Relaxed structures from a DFT study of the recoil ejection of H from the surface of initially bare W(110), then modified (added H: 28.3 per nm²)

They can include metastable forms, forms that only their symmetry keeps from distorting, and reference structures, such as a clean host or a free molecule. Many lattices were held, and may come from another functional. Learned potentials proposed many of the starting structures, and made any amorphous part.

A slab (24 H and 60 W atoms), relaxed in r2SCAN with the first 24 atoms held:
84
Lattice="10.4849 0 0 -3.8127 8.0879 0 0 0 24.8" pbc="T T F"
W 1.43 0.674 2
W 6.672 0.674 2
W -0.953 2.022 2
W 4.289 2.022 2
W 1.906 3.37 2
W 7.149 3.37 2
W -0.477 4.718 2
W 4.766 4.718 2
W -2.86 6.066 2
W 2.383 6.066 2
W 0 7.414 2
W 5.242 7.414 2
W 0 0 4.235
W 5.242 0 4.235
W 2.86 1.348 4.235
W 8.102 1.348 4.235
W 0.477 2.696 4.235
W 5.719 2.696 4.235
W -1.906 4.044 4.235
W 3.336 4.044 4.235
W 0.953 5.392 4.235
W 6.196 5.392 4.235
W -1.43 6.74 4.235
W 3.813 6.74 4.235
W 1.432 0.68 6.469
W 6.669 0.674 6.474
W -0.954 2.023 6.478
W 4.29 2.023 6.488
W 1.915 3.371 6.47
W 7.14 3.369 6.47
W -0.476 4.717 6.478
W 4.765 4.717 6.488
W 2.386 6.066 6.474
W 7.624 6.06 6.469
W 0.001 7.418 6.481
W 5.241 7.41 6.481
W 5.231 0.001 8.702
W 2.849 1.38 8.719
W 8.099 1.385 8.681
W 0.485 2.662 8.691
W 5.715 2.705 8.724
W 3.34 4.036 8.724
W -1.915 4.079 8.691
W 0.956 5.355 8.681
W 6.206 5.36 8.718
W 3.825 6.739 8.702
W -1.443 6.782 8.685
W 6.685 8.046 8.684
W -0.929 2.013 10.777
W -0.501 4.727 10.777
W -0.009 7.379 10.817
W 5.251 7.45 10.817
W 6.711 0.637 10.945
W 2.344 6.104 10.945
W 1.435 0.683 11.017
W 4.339 1.967 11.043
W 7.185 3.333 11.044
W 1.871 3.407 11.044
W 4.716 4.774 11.043
W 7.62 6.057 11.017
H 10.144 0.631 11.914
H 5.519 3.296 11.925
H 0.217 3.372 11.906
H 3.536 3.444 11.925
H 8.838 3.368 11.906
H -1.089 6.109 11.914
H 3.199 0.692 11.954
H 5.856 6.049 11.954
H 8.073 0.224 12.152
H 5.396 1.011 12.211
H 7.168 1.921 12.221
H 1.887 4.819 12.221
H 3.659 5.729 12.212
H 0.982 6.516 12.152
H 2.621 7.414 12.233
H 1.658 2.024 12.322
H 7.397 4.716 12.322
H -2.621 7.414 12.255
H 1.43 0.769 12.752
H 4.284 2.017 12.762
H 1.91 3.289 12.77
H 7.145 3.452 12.77
H 4.771 4.723 12.762
H 7.625 5.971 12.752
